Relaxed structures from a DFT study of an adlayer of CHC on Co/Si-terminated CoSi2(110)

They can include metastable forms and reference structures, such as a clean host or a free molecule. Learned potentials proposed many of the starting structures, and made any amorphous part.

A slab (C18Co30H9Si60), relaxed in rev-vdW-DF2 with the first 54 atoms held:
117
Lattice="11.3475 0 0 -3.7825 10.6985 0 0 0 25" pbc="T T F"
Co 0 0 6
Si 6.935 0.446 6
Si 9.456 1.337 6
Co 5.043 1.783 6
Si 0.63 2.229 6
Si 3.152 3.12 6
Co -1.261 3.566 6
Si 5.674 4.012 6
Si 8.195 4.904 6
Co 3.783 5.349 6
Si -0.63 5.795 6
Si 1.891 6.687 6
Co -2.522 7.132 6
Si 4.413 7.578 6
Si 6.935 8.47 6
Co 2.522 8.915 6
Si -1.891 9.361 6
Si 0.63 10.253 6
Si 1.261 0.446 7.891
Co 8.195 0.892 7.891
Si 3.783 1.337 7.891
Si 6.304 2.229 7.891
Co 1.891 2.675 7.891
Si 8.826 3.12 7.891
Si 0 4.012 7.891
Co 6.935 4.458 7.891
Si 2.522 4.904 7.891
Si 5.043 5.795 7.891
Co 0.63 6.241 7.891
Si 7.565 6.687 7.891
Si -1.261 7.578 7.891
Co 5.674 8.024 7.891
Si 1.261 8.47 7.891
Si 3.782 9.361 7.891
Co -0.63 9.807 7.891
Si 6.304 10.253 7.891
Co 0 0 9.783
Si 6.935 0.446 9.783
Si 9.456 1.337 9.783
Co 5.043 1.783 9.783
Si 0.63 2.229 9.783
Si 3.152 3.12 9.783
Co -1.261 3.566 9.783
Si 5.674 4.012 9.783
Si 8.195 4.904 9.783
Co 3.783 5.349 9.783
Si -0.63 5.795 9.783
Si 1.891 6.687 9.783
Co -2.522 7.132 9.783
Si 4.413 7.578 9.783
Si 6.935 8.47 9.783
Co 2.522 8.915 9.783
Si -1.891 9.361 9.783
Si 0.63 10.253 9.783
Si 1.259 0.476 11.637
Si 3.781 1.357 11.604
Si 6.301 2.212 11.613
Si 8.812 3.12 11.613
Si -1.244 7.543 11.634
Si 1.26 8.459 11.64
Co -0.628 9.804 11.636
Co 1.904 2.701 11.713
Si -0.022 3.978 11.652
Co 6.931 4.462 11.677
Si 2.566 4.918 11.69
Si 5.018 5.809 11.677
Si 7.569 6.729 11.654
Si 3.721 9.346 11.704
Si 6.356 10.225 11.681
Co 8.199 0.872 11.758
Co 0.639 6.22 11.758
Co 5.65 8.036 11.803
Si 8.214 4.98 13.41
Si 6.813 0.465 13.482
Si 9.522 1.273 13.502
Si 0.595 2.272 13.495
Si 3.225 3.114 13.466
Si 5.7 3.916 13.463
Si -0.665 5.641 13.481
Si -1.818 9.297 13.472
Si 0.512 10.444 13.479
Co 5.034 1.815 13.557
Co 10.03 3.445 13.566
Si 1.777 6.674 13.645
Co -2.481 7.145 13.579
Si 7.053 8.425 13.56
Co 2.377 8.898 13.65
Co -3.655 10.694 13.611
Co 3.805 5.396 13.706
Si 4.471 7.622 13.7
C 1.861 0.033 14.567
C 0.616 9.083 14.625
C 5.549 5.198 14.696
C 2.131 5.263 14.749
C 9.902 0.042 14.758
C 3.928 8.96 14.82
C 1.306 1.195 14.943
C 8.5 3.958 14.893
C 2.643 4.073 15.023
C -1.168 6.447 15.047
C 1.05 7.912 15.035
C 5.186 6.393 15.1
C 6.66 9.563 15.076
C 3.38 10.139 15.07
C 4.947 1.814 15.42
C 9.209 3.037 15.412
C -2.131 7.077 15.589
H 1.137 1.517 15.982
H 2.835 3.614 16.004
H 1.121 7.508 16.049
H 3.023 10.57 16.017
H 5.219 6.832 16.104
H 6.938 9.221 16.084
H 9.374 2.406 16.274
H -2.557 7.489 16.494
C 4.881 1.807 16.649
H 4.837 1.806 17.719

A slab (C20Co30H10Si60), relaxed in rev-vdW-DF2 with the first 54 atoms held:
120
Lattice="11.3475 0 0 -3.7825 10.6985 0 0 0 25" pbc="T T F"
Co 0 0 6
Si 6.935 0.446 6
Si 9.456 1.337 6
Co 5.043 1.783 6
Si 0.63 2.229 6
Si 3.152 3.12 6
Co -1.261 3.566 6
Si 5.674 4.012 6
Si 8.195 4.904 6
Co 3.783 5.349 6
Si -0.63 5.795 6
Si 1.891 6.687 6
Co -2.522 7.132 6
Si 4.413 7.578 6
Si 6.935 8.47 6
Co 2.522 8.915 6
Si -1.891 9.361 6
Si 0.63 10.253 6
Si 1.261 0.446 7.891
Co 8.195 0.892 7.891
Si 3.783 1.337 7.891
Si 6.304 2.229 7.891
Co 1.891 2.675 7.891
Si 8.826 3.12 7.891
Si 0 4.012 7.891
Co 6.935 4.458 7.891
Si 2.522 4.904 7.891
Si 5.043 5.795 7.891
Co 0.63 6.241 7.891
Si 7.565 6.687 7.891
Si -1.261 7.578 7.891
Co 5.674 8.024 7.891
Si 1.261 8.47 7.891
Si 3.782 9.361 7.891
Co -0.63 9.807 7.891
Si 6.304 10.253 7.891
Co 0 0 9.783
Si 6.935 0.446 9.783
Si 9.456 1.337 9.783
Co 5.043 1.783 9.783
Si 0.63 2.229 9.783
Si 3.152 3.12 9.783
Co -1.261 3.566 9.783
Si 5.674 4.012 9.783
Si 8.195 4.904 9.783
Co 3.783 5.349 9.783
Si -0.63 5.795 9.783
Si 1.891 6.687 9.783
Co -2.522 7.132 9.783
Si 4.413 7.578 9.783
Si 6.935 8.47 9.783
Co 2.522 8.915 9.783
Si -1.891 9.361 9.783
Si 0.63 10.253 9.783
Si 1.241 0.454 11.639
Si 3.772 1.368 11.604
Si 6.325 2.173 11.629
Co 6.956 4.452 11.641
Si 5.046 5.75 11.64
Si 7.547 6.728 11.615
Si -1.264 7.561 11.629
Co 1.881 2.715 11.695
Si 8.868 3.075 11.665
Si -0.028 4.045 11.679
Si 2.574 4.916 11.695
Co 5.623 7.99 11.746
Si 1.267 8.492 11.67
Si 3.739 9.329 11.688
Co -0.645 9.825 11.667
Si 6.311 10.249 11.651
Co 8.216 0.855 11.828
Co 0.652 6.252 11.771
Si 5.683 3.913 13.367
Si 8.254 4.951 13.36
Si -1.968 9.293 13.376
Si 0.561 10.386 13.443
Si 6.844 0.413 13.522
Co 5.01 1.807 13.522
Si 0.634 2.239 13.493
Si 3.23 3.087 13.457
Si -0.722 5.793 13.512
Co 8.825 7.095 13.528
Si 4.332 7.561 13.477
Si 6.931 8.47 13.479
Si 1.817 6.713 13.615
Co 7.527 10.622 13.616
Si 9.466 1.274 13.675
Co -1.201 3.486 13.665
Co 3.89 5.394 13.74
Co 2.457 8.931 13.772
C 1.341 1.03 14.636
C 8.376 3.681 14.59
C 2.184 5.278 14.645
C 0.646 9.128 14.723
C 5.617 4.948 14.842
C 2.501 4.03 14.95
C -2.138 10.473 14.934
C 8.806 2.526 15.049
C 7.445 7.637 15.021
C 0.939 7.894 15.034
C 4.15 8.604 14.951
C 10.105 0.037 15.138
C 6.336 1.298 15.055
C -0.451 4.946 15.155
C 5.023 5.918 15.402
C 8.442 7.039 15.533
C 5.345 1.893 15.578
C 3.409 9.357 15.629
H 2.401 3.545 15.929
H 0.784 7.315 15.95
H -1.994 10.014 15.921
H 8.832 2.144 16.074
H 4.924 6.576 16.253
H 4.863 2.336 16.437
C -0.396 4.702 16.361
H 8.919 6.549 16.373
C 6.182 10.579 16.353
H 3.099 9.938 16.481
H -0.324 4.387 17.384
H 6.033 10.342 17.388

A slab (C20Co30H10Si60), relaxed in rev-vdW-DF2 with the first 54 atoms held:
120
Lattice="11.3475 0 0 -3.7825 10.6985 0 0 0 25" pbc="T T F"
Co 0 0 6
Si 6.935 0.446 6
Si 9.456 1.337 6
Co 5.043 1.783 6
Si 0.63 2.229 6
Si 3.152 3.12 6
Co -1.261 3.566 6
Si 5.674 4.012 6
Si 8.195 4.904 6
Co 3.783 5.349 6
Si -0.63 5.795 6
Si 1.891 6.687 6
Co -2.522 7.132 6
Si 4.413 7.578 6
Si 6.935 8.47 6
Co 2.522 8.915 6
Si -1.891 9.361 6
Si 0.63 10.253 6
Si 1.261 0.446 7.891
Co 8.195 0.892 7.891
Si 3.783 1.337 7.891
Si 6.304 2.229 7.891
Co 1.891 2.675 7.891
Si 8.826 3.12 7.891
Si 0 4.012 7.891
Co 6.935 4.458 7.891
Si 2.522 4.904 7.891
Si 5.043 5.795 7.891
Co 0.63 6.241 7.891
Si 7.565 6.687 7.891
Si -1.261 7.578 7.891
Co 5.674 8.024 7.891
Si 1.261 8.47 7.891
Si 3.782 9.361 7.891
Co -0.63 9.807 7.891
Si 6.304 10.253 7.891
Co 0 0 9.783
Si 6.935 0.446 9.783
Si 9.456 1.337 9.783
Co 5.043 1.783 9.783
Si 0.63 2.229 9.783
Si 3.152 3.12 9.783
Co -1.261 3.566 9.783
Si 5.674 4.012 9.783
Si 8.195 4.904 9.783
Co 3.783 5.349 9.783
Si -0.63 5.795 9.783
Si 1.891 6.687 9.783
Co -2.522 7.132 9.783
Si 4.413 7.578 9.783
Si 6.935 8.47 9.783
Co 2.522 8.915 9.783
Si -1.891 9.361 9.783
Si 0.63 10.253 9.783
Si 1.248 0.484 11.639
Si 3.767 1.359 11.599
Si 6.311 2.206 11.607
Co 6.955 4.447 11.65
Si 7.553 6.727 11.632
Si -1.241 7.535 11.628
Si 1.256 8.454 11.638
Co -0.634 9.804 11.623
Co 1.885 2.712 11.735
Si 8.854 3.09 11.654
Si -0.026 3.978 11.668
Si 2.567 4.925 11.689
Si 5.039 5.809 11.658
Si 3.723 9.35 11.698
Si 6.348 10.252 11.69
Co 8.198 0.869 11.765
Co 0.621 6.205 11.785
Co 5.655 8.048 11.788
Si 5.714 3.898 13.434
Si 8.236 5.002 13.364
Si -1.856 9.286 13.413
Si 6.802 0.454 13.476
Co 5.026 1.802 13.533
Si 3.235 3.12 13.464
Si 7.04 8.427 13.542
Si 0.523 10.416 13.455
Co 0.102 0.016 13.617
Si 9.399 1.31 13.611
Si 0.644 2.252 13.559
Si -0.656 5.67 13.552
Si 1.794 6.673 13.647
Co -2.501 7.148 13.551
Co 2.379 8.882 13.646
Co -1.208 3.481 13.732
Co 3.846 5.405 13.671
Si 4.483 7.627 13.685
C 5.591 5.2 14.647
C 0.626 9.085 14.639
C -1.929 10.666 14.555
C 8.258 3.792 14.688
C 9.896 0.005 14.756
C 2.215 5.298 14.755
C 3.934 8.949 14.82
C 1.443 1.168 14.954
C 8.621 2.6 15.045
C 2.749 4.118 15.018
C 5.242 6.397 15.057
C -1.203 6.534 15.068
C 1.062 7.923 15.057
C 6.678 9.54 15.068
C 3.375 10.125 15.059
C -0.252 3.659 15.34
C 5.006 1.829 15.399
C -2.189 7.137 15.588
H 1.415 1.554 15.982
H 8.614 2.079 16.002
H 2.99 3.668 15.992
H 3.006 10.55 16.006
H 5.279 6.824 16.066
H 1.127 7.497 16.061
H 6.978 9.211 16.073
C 0.065 3.716 16.525
H -2.642 7.574 16.467
C 4.989 1.848 16.629
H 0.375 3.812 17.546
H 4.981 1.869 17.701

A slab (C20Co30H10Si60), relaxed in rev-vdW-DF2 with the first 54 atoms held:
120
Lattice="11.3475 0 0 -3.7825 10.6985 0 0 0 25" pbc="T T F"
Co 0 0 6
Si 6.935 0.446 6
Si 9.456 1.337 6
Co 5.043 1.783 6
Si 0.63 2.229 6
Si 3.152 3.12 6
Co -1.261 3.566 6
Si 5.674 4.012 6
Si 8.195 4.904 6
Co 3.783 5.349 6
Si -0.63 5.795 6
Si 1.891 6.687 6
Co -2.522 7.132 6
Si 4.413 7.578 6
Si 6.935 8.47 6
Co 2.522 8.915 6
Si -1.891 9.361 6
Si 0.63 10.253 6
Si 1.261 0.446 7.891
Co 8.195 0.892 7.891
Si 3.783 1.337 7.891
Si 6.304 2.229 7.891
Co 1.891 2.675 7.891
Si 8.826 3.12 7.891
Si 0 4.012 7.891
Co 6.935 4.458 7.891
Si 2.522 4.904 7.891
Si 5.043 5.795 7.891
Co 0.63 6.241 7.891
Si 7.565 6.687 7.891
Si -1.261 7.578 7.891
Co 5.674 8.024 7.891
Si 1.261 8.47 7.891
Si 3.782 9.361 7.891
Co -0.63 9.807 7.891
Si 6.304 10.253 7.891
Co 0 0 9.783
Si 6.935 0.446 9.783
Si 9.456 1.337 9.783
Co 5.043 1.783 9.783
Si 0.63 2.229 9.783
Si 3.152 3.12 9.783
Co -1.261 3.566 9.783
Si 5.674 4.012 9.783
Si 8.195 4.904 9.783
Co 3.783 5.349 9.783
Si -0.63 5.795 9.783
Si 1.891 6.687 9.783
Co -2.522 7.132 9.783
Si 4.413 7.578 9.783
Si 6.935 8.47 9.783
Co 2.522 8.915 9.783
Si -1.891 9.361 9.783
Si 0.63 10.253 9.783
Si 1.255 0.487 11.637
Si 3.762 1.358 11.604
Si 6.303 2.201 11.614
Si 8.833 3.104 11.616
Si 7.556 6.717 11.645
Si -1.251 7.522 11.637
Si 1.263 8.465 11.64
Co -0.636 9.794 11.625
Co 8.195 0.868 11.745
Si -0.015 3.99 11.653
Co 6.947 4.439 11.664
Si 2.57 4.928 11.694
Si 5.038 5.812 11.664
Si 3.724 9.348 11.697
Si 6.351 10.247 11.688
Co 1.88 2.716 11.751
Co 0.638 6.229 11.765
Co 5.658 8.051 11.799
Si 8.282 4.92 13.356
Si -1.885 9.256 13.39
Si 0.535 10.404 13.442
Si 6.816 0.463 13.476
Si 9.494 1.344 13.494
Co 5.017 1.794 13.546
Si 3.231 3.119 13.478
Si 5.711 3.9 13.451
Si -0.661 5.704 13.513
Co 0.113 0.033 13.615
Si 0.643 2.283 13.617
Co 10.081 3.508 13.637
Si 1.8 6.682 13.637
Co 8.811 7.122 13.573
Si 7.027 8.453 13.577
Co 3.845 5.407 13.682
Si 4.487 7.632 13.7
Co 2.396 8.891 13.651
C -1.917 10.621 14.541
C 0.644 9.09 14.642
C 9.882 0.111 14.74
C 5.588 5.201 14.669
C 8.511 3.606 14.791
C 2.201 5.306 14.752
C 3.947 8.965 14.83
C 1.544 1.139 14.944
C 2.742 4.13 15.025
C 5.226 6.397 15.076
C -1.206 6.512 15.06
C 1.069 7.924 15.053
C 6.633 9.635 15.078
C 3.382 10.14 15.065
C -0.21 3.398 15.22
C 4.86 1.717 15.405
C -2.187 7.115 15.596
C 7.692 3.382 15.693
H 1.633 1.553 15.955
H 2.979 3.688 16.004
H 3.008 10.562 16.01
H 5.243 6.82 16.087
H 1.122 7.489 16.054
H 6.884 9.301 16.095
H 6.939 3.095 16.409
C 0.053 3.463 16.42
H -2.635 7.534 16.486
C 4.757 1.655 16.632
H 0.296 3.549 17.46
H 4.653 1.558 17.694

A slab (C24Co30H12Si60), relaxed in rev-vdW-DF2 with the first 54 atoms held:
126
Lattice="11.3475 0 0 -3.7825 10.6985 0 0 0 25" pbc="T T F"
Co 0 0 6
Si 6.935 0.446 6
Si 9.456 1.337 6
Co 5.043 1.783 6
Si 0.63 2.229 6
Si 3.152 3.12 6
Co -1.261 3.566 6
Si 5.674 4.012 6
Si 8.195 4.904 6
Co 3.783 5.349 6
Si -0.63 5.795 6
Si 1.891 6.687 6
Co -2.522 7.132 6
Si 4.413 7.578 6
Si 6.935 8.47 6
Co 2.522 8.915 6
Si -1.891 9.361 6
Si 0.63 10.253 6
Si 1.261 0.446 7.891
Co 8.195 0.892 7.891
Si 3.783 1.337 7.891
Si 6.304 2.229 7.891
Co 1.891 2.675 7.891
Si 8.826 3.12 7.891
Si 0 4.012 7.891
Co 6.935 4.458 7.891
Si 2.522 4.904 7.891
Si 5.043 5.795 7.891
Co 0.63 6.241 7.891
Si 7.565 6.687 7.891
Si -1.261 7.578 7.891
Co 5.674 8.024 7.891
Si 1.261 8.47 7.891
Si 3.782 9.361 7.891
Co -0.63 9.807 7.891
Si 6.304 10.253 7.891
Co 0 0 9.783
Si 6.935 0.446 9.783
Si 9.456 1.337 9.783
Co 5.043 1.783 9.783
Si 0.63 2.229 9.783
Si 3.152 3.12 9.783
Co -1.261 3.566 9.783
Si 5.674 4.012 9.783
Si 8.195 4.904 9.783
Co 3.783 5.349 9.783
Si -0.63 5.795 9.783
Si 1.891 6.687 9.783
Co -2.522 7.132 9.783
Si 4.413 7.578 9.783
Si 6.935 8.47 9.783
Co 2.522 8.915 9.783
Si -1.891 9.361 9.783
Si 0.63 10.253 9.783
Si 3.795 1.395 11.544
Si 6.305 2.162 11.638
Si 8.787 3.099 11.577
Si 7.553 6.707 11.622
Si 1.236 8.455 11.628
Si 6.354 10.252 11.647
Co 1.837 2.701 11.734
Si -0.08 4.021 11.717
Co 6.914 4.43 11.663
Si 2.555 4.884 11.68
Si 5.025 5.764 11.653
Si -1.312 7.623 11.715
Si 3.724 9.314 11.675
Co -0.623 9.855 11.671
Si 1.264 0.448 11.753
Co 8.196 0.84 11.766
Co 0.616 6.236 11.765
Co 5.633 8.037 11.761
Si 5.563 3.869 13.334
Si 8.2 4.965 13.385
Si 7.029 8.43 13.432
Si 0.611 10.309 13.409
Si 6.85 0.378 13.46
Si 9.515 1.209 13.483
Si 0.453 2.237 13.476
Si -0.75 5.724 13.546
Si 1.861 6.682 13.531
Si 4.353 7.6 13.496
C -1.527 10.522 13.504
Co 4.988 1.75 13.558
Si 3.032 2.75 13.6
Co 9.889 3.393 13.551
Co 8.814 7.093 13.582
Co 3.891 5.431 13.733
Co -3.671 10.57 13.697
Co 2.421 8.919 13.826
C 3.085 0.883 14.259
C 2.201 5.221 14.538
Si -1.556 8.915 14.474
C 0.427 8.877 14.648
C 8.378 3.898 14.836
C 5.568 4.856 14.848
C 9.824 0.09 14.862
C 2.649 4.033 14.927
C 7.222 7.401 14.944
C 6.476 1.295 14.999
C 1.16 7.828 15.003
C 4.127 8.609 15.001
C 0.744 2.103 15.299
C 8.977 2.872 15.291
C -0.353 5.393 15.325
H 3.002 0.807 15.351
C 5.003 5.827 15.433
C 8.15 6.781 15.542
C 6.853 10.014 15.465
C 5.598 1.999 15.569
C 3.348 9.293 15.711
H 1.153 7.281 15.948
H 2.759 3.747 15.982
H 9.136 2.217 16.138
H 4.924 6.502 16.272
C -1.725 9.192 16.311
H 5.216 2.567 16.403
H 8.587 6.273 16.389
H 7.107 9.469 16.363
C 0.769 1.978 16.515
C -0.283 5.253 16.538
H 3.014 9.845 16.574
C -1.697 9.297 17.527
H 0.8 1.828 17.576
H -0.21 5.082 17.593
H -1.677 9.392 18.594

A slab (C24Co30H12Si60), relaxed in rev-vdW-DF2 with the first 54 atoms held:
126
Lattice="11.3475 0 0 -3.7825 10.6985 0 0 0 25" pbc="T T F"
Co 0 0 6
Si 6.935 0.446 6
Si 9.456 1.337 6
Co 5.043 1.783 6
Si 0.63 2.229 6
Si 3.152 3.12 6
Co -1.261 3.566 6
Si 5.674 4.012 6
Si 8.195 4.904 6
Co 3.783 5.349 6
Si -0.63 5.795 6
Si 1.891 6.687 6
Co -2.522 7.132 6
Si 4.413 7.578 6
Si 6.935 8.47 6
Co 2.522 8.915 6
Si -1.891 9.361 6
Si 0.63 10.253 6
Si 1.261 0.446 7.891
Co 8.195 0.892 7.891
Si 3.783 1.337 7.891
Si 6.304 2.229 7.891
Co 1.891 2.675 7.891
Si 8.826 3.12 7.891
Si 0 4.012 7.891
Co 6.935 4.458 7.891
Si 2.522 4.904 7.891
Si 5.043 5.795 7.891
Co 0.63 6.241 7.891
Si 7.565 6.687 7.891
Si -1.261 7.578 7.891
Co 5.674 8.024 7.891
Si 1.261 8.47 7.891
Si 3.782 9.361 7.891
Co -0.63 9.807 7.891
Si 6.304 10.253 7.891
Co 0 0 9.783
Si 6.935 0.446 9.783
Si 9.456 1.337 9.783
Co 5.043 1.783 9.783
Si 0.63 2.229 9.783
Si 3.152 3.12 9.783
Co -1.261 3.566 9.783
Si 5.674 4.012 9.783
Si 8.195 4.904 9.783
Co 3.783 5.349 9.783
Si -0.63 5.795 9.783
Si 1.891 6.687 9.783
Co -2.522 7.132 9.783
Si 4.413 7.578 9.783
Si 6.935 8.47 9.783
Co 2.522 8.915 9.783
Si -1.891 9.361 9.783
Si 0.63 10.253 9.783
Si 3.78 1.362 11.581
Si 6.275 2.186 11.637
Si 8.849 3.142 11.62
Si 5.051 5.758 11.634
Si 7.592 6.698 11.642
Si 1.284 8.445 11.624
Si 3.814 9.339 11.6
Si 6.3 10.25 11.632
Co 8.197 0.929 11.732
Co 1.831 2.637 11.742
Si -0.02 4.003 11.67
Co 6.951 4.438 11.67
Si 2.544 4.915 11.681
Si -1.328 7.629 11.687
Co 5.702 8.007 11.731
Co -0.664 9.851 11.742
Si 1.171 0.373 11.811
Co 0.593 6.249 11.766
Si 0.877 10.252 13.289
Si 9.505 1.391 13.436
Si 5.635 3.875 13.354
Si 8.214 4.89 13.382
Si 4.324 7.533 13.432
Si 6.932 0.509 13.501
Si 3.137 3.136 13.455
Si -0.722 5.704 13.451
Si 6.94 8.313 13.508
Co 2.621 9.025 13.527
Co 4.888 1.788 13.614
Si 0.577 2.132 13.562
Co -1.24 3.505 13.697
Co 3.931 5.369 13.656
C -1.055 10.323 13.67
Co 7.324 10.463 13.738
Co 8.859 7.025 13.758
Si 1.43 7.111 13.815
C 2.209 5.577 14.323
C 3.476 0.579 14.391
C -0.996 7.612 14.625
Si -2.245 9.245 14.554
C 8.31 3.807 14.823
C 2.474 4.333 14.761
C 9.535 0.315 14.89
C 5.529 4.804 14.901
C 6.44 1.382 15.023
C 7.157 7.247 14.993
C 3.979 8.457 14.986
C -0.36 4.645 15.057
C 0.224 7.845 15.077
C 1.02 1.806 15.317
C 9.044 2.969 15.423
H 3.342 0.65 15.476
C 4.866 5.706 15.482
C 6.376 10.079 15.481
C 5.555 2.031 15.637
C 7.989 6.562 15.644
C 3.077 9.146 15.552
H 2.434 4.03 15.815
H 0.517 8.622 15.788
C -0.129 4.989 16.22
H 9.304 2.391 16.297
H 4.646 6.359 16.312
H 6.486 9.429 16.337
C -2.155 9.321 16.404
H 2.7 9.69 16.405
C 1.139 1.728 16.531
H 5.12 2.523 16.492
H 8.382 6.008 16.48
H 0.143 5.3 17.209
H 1.248 1.584 17.586
C -2.05 9.3 17.618
H -1.959 9.29 18.686

A slab (C24Co30H12Si60), relaxed in rev-vdW-DF2 with the first 54 atoms held:
126
Lattice="11.3475 0 0 -3.7825 10.6985 0 0 0 25" pbc="T T F"
Co 0 0 6
Si 6.935 0.446 6
Si 9.456 1.337 6
Co 5.043 1.783 6
Si 0.63 2.229 6
Si 3.152 3.12 6
Co -1.261 3.566 6
Si 5.674 4.012 6
Si 8.195 4.904 6
Co 3.783 5.349 6
Si -0.63 5.795 6
Si 1.891 6.687 6
Co -2.522 7.132 6
Si 4.413 7.578 6
Si 6.935 8.47 6
Co 2.522 8.915 6
Si -1.891 9.361 6
Si 0.63 10.253 6
Si 1.261 0.446 7.891
Co 8.195 0.892 7.891
Si 3.783 1.337 7.891
Si 6.304 2.229 7.891
Co 1.891 2.675 7.891
Si 8.826 3.12 7.891
Si 0 4.012 7.891
Co 6.935 4.458 7.891
Si 2.522 4.904 7.891
Si 5.043 5.795 7.891
Co 0.63 6.241 7.891
Si 7.565 6.687 7.891
Si -1.261 7.578 7.891
Co 5.674 8.024 7.891
Si 1.261 8.47 7.891
Si 3.782 9.361 7.891
Co -0.63 9.807 7.891
Si 6.304 10.253 7.891
Co 0 0 9.783
Si 6.935 0.446 9.783
Si 9.456 1.337 9.783
Co 5.043 1.783 9.783
Si 0.63 2.229 9.783
Si 3.152 3.12 9.783
Co -1.261 3.566 9.783
Si 5.674 4.012 9.783
Si 8.195 4.904 9.783
Co 3.783 5.349 9.783
Si -0.63 5.795 9.783
Si 1.891 6.687 9.783
Co -2.522 7.132 9.783
Si 4.413 7.578 9.783
Si 6.935 8.47 9.783
Co 2.522 8.915 9.783
Si -1.891 9.361 9.783
Si 0.63 10.253 9.783
Si 1.363 0.52 11.471
Si 3.839 1.384 11.598
Si 6.284 2.237 11.65
Si 2.546 4.92 11.638
Si 7.545 6.698 11.593
Si -1.221 7.55 11.641
Si 1.204 8.48 11.587
Si 3.74 9.376 11.637
Si 6.286 10.257 11.63
Si 8.861 3.116 11.657
Co 6.93 4.444 11.736
Si 5.003 5.78 11.687
Co -0.679 9.829 11.725
Co 8.196 0.911 11.775
Co 1.947 2.68 11.785
Si -0.036 3.885 11.774
Co 0.662 6.172 11.775
Co 5.593 7.986 11.75
Co 0.227 1.488 13.195
C 7.321 10.223 13.33
Si 6.729 0.507 13.425
Si 8.338 4.926 13.416
Co -2.513 7.185 13.423
Si -2.132 9.403 13.441
Si 3.177 3.364 13.523
Si 5.634 4.082 13.488
Si 1.914 6.761 13.512
Si 6.915 8.335 13.463
Co 2.342 9.109 13.452
Co 4.91 1.977 13.646
Si -0.662 5.757 13.615
Si 4.284 7.864 13.578
Si 0.339 10.49 13.571
Si 9.157 1.345 13.738
Co 10.083 3.548 13.69
C 1.91 1.789 13.835
Co 3.874 5.729 13.939
C 10.503 0.305 14.384
C 3.125 1.28 14.416
C 7.771 6.136 14.624
C 1.258 8.062 14.592
Si 0.689 3.01 14.904
C 2.121 4.212 14.865
C 6.358 1.31 15.03
C 7.358 7.35 15.008
C 0.872 9.273 14.973
C 8.789 2.517 15.071
C 5.418 4.953 15.061
C 2.385 5.487 15.192
C 4.47 8.785 15.17
C -2.012 9.628 15.269
H 10.812 0.203 15.43
C -0.545 6.203 15.413
H 3.098 1.195 15.513
C 9.126 3.621 15.579
C 5.576 2.034 15.693
C 4.692 5.717 15.768
H 1.997 6.052 16.042
H 7.327 7.747 16.033
H 0.802 9.645 16.004
C 4.536 9.34 16.261
H 9.15 4.349 16.376
H 5.205 2.583 16.543
C -2.094 9.706 16.485
C 0.496 2.454 16.645
C -0.63 6.39 16.619
H 4.507 6.256 16.686
H 4.571 9.895 17.178
H -2.147 9.797 17.55
H -0.695 6.593 17.669
C 0.357 2.171 17.823
H 0.234 1.919 18.857

A slab (C24Co30H12Si60), relaxed in rev-vdW-DF2 with the first 54 atoms held:
126
Lattice="11.3475 0 0 -3.7825 10.6985 0 0 0 25" pbc="T T F"
Co 0 0 6
Si 6.935 0.446 6
Si 9.456 1.337 6
Co 5.043 1.783 6
Si 0.63 2.229 6
Si 3.152 3.12 6
Co -1.261 3.566 6
Si 5.674 4.012 6
Si 8.195 4.904 6
Co 3.783 5.349 6
Si -0.63 5.795 6
Si 1.891 6.687 6
Co -2.522 7.132 6
Si 4.413 7.578 6
Si 6.935 8.47 6
Co 2.522 8.915 6
Si -1.891 9.361 6
Si 0.63 10.253 6
Si 1.261 0.446 7.891
Co 8.195 0.892 7.891
Si 3.783 1.337 7.891
Si 6.304 2.229 7.891
Co 1.891 2.675 7.891
Si 8.826 3.12 7.891
Si 0 4.012 7.891
Co 6.935 4.458 7.891
Si 2.522 4.904 7.891
Si 5.043 5.795 7.891
Co 0.63 6.241 7.891
Si 7.565 6.687 7.891
Si -1.261 7.578 7.891
Co 5.674 8.024 7.891
Si 1.261 8.47 7.891
Si 3.782 9.361 7.891
Co -0.63 9.807 7.891
Si 6.304 10.253 7.891
Co 0 0 9.783
Si 6.935 0.446 9.783
Si 9.456 1.337 9.783
Co 5.043 1.783 9.783
Si 0.63 2.229 9.783
Si 3.152 3.12 9.783
Co -1.261 3.566 9.783
Si 5.674 4.012 9.783
Si 8.195 4.904 9.783
Co 3.783 5.349 9.783
Si -0.63 5.795 9.783
Si 1.891 6.687 9.783
Co -2.522 7.132 9.783
Si 4.413 7.578 9.783
Si 6.935 8.47 9.783
Co 2.522 8.915 9.783
Si -1.891 9.361 9.783
Si 0.63 10.253 9.783
Si 1.381 0.471 11.457
Si 3.841 1.384 11.609
Si 6.309 2.253 11.633
Si 8.885 3.07 11.611
Si 0.027 4.092 11.566
Si 2.502 4.861 11.585
Si 5.053 5.71 11.635
Si 7.599 6.716 11.646
Si 1.251 8.502 11.63
Si 6.266 10.154 11.649
Co 8.15 0.864 11.707
Co 7.019 4.448 11.743
Co 0.626 6.306 11.71
Si -1.294 7.649 11.719
Si 3.743 9.312 11.726
Co 1.821 2.662 11.809
Co 5.622 7.941 11.797
Co -0.606 9.878 11.822
Co -2.739 9.996 13.345
Co -1.01 3.44 13.408
Si 8.439 4.966 13.37
C 10.586 0.034 13.473
Si 6.977 0.449 13.501
Si 9.376 1.434 13.5
Si 5.694 3.956 13.494
Co 3.787 5.058 13.456
Si 1.939 6.561 13.453
Si 4.307 7.302 13.519
Si 0.826 10.25 13.511
Si 0.585 1.705 13.562
Co 5.139 1.694 13.618
Si -0.592 5.787 13.63
Co -2.413 7.161 13.628
Si 3.076 2.755 13.655
Si 6.777 8.1 13.679
Co 2.536 8.695 13.791
C -1.09 10.509 13.919
C 3.347 1.014 14.483
C 6.956 9.723 14.467
C 8.803 3.672 14.561
C 2.271 5.229 14.612
Si -1.122 8.72 14.777
C 0.78 8.897 14.836
C 3.423 10.069 14.886
C 9.015 2.446 15.039
C 5.811 2.651 15.032
C 2.75 4.065 15.028
C 7.268 6.92 14.963
C 4.569 7.028 15.338
C 0.685 1.786 15.402
C -0.195 5.624 15.438
C 6.094 3.773 15.547
H 7.057 9.953 15.534
H 3.353 1.021 15.583
C 8.292 6.531 15.58
C 1.654 8.751 15.907
C 2.914 9.465 15.991
H 8.995 2.119 16.087
H 2.948 3.765 16.066
H 6.409 4.536 16.24
H 8.864 6.116 16.397
C 4.55 6.803 16.541
C 0.651 1.789 16.621
C -1.556 8.948 16.557
C -0.106 5.52 16.655
H 1.419 8.05 16.718
H 3.485 9.37 16.925
H 4.569 6.592 17.592
H 0.63 1.798 17.692
H 0.02 5.407 17.713
C -1.866 9.094 17.727
H -2.142 9.226 18.754
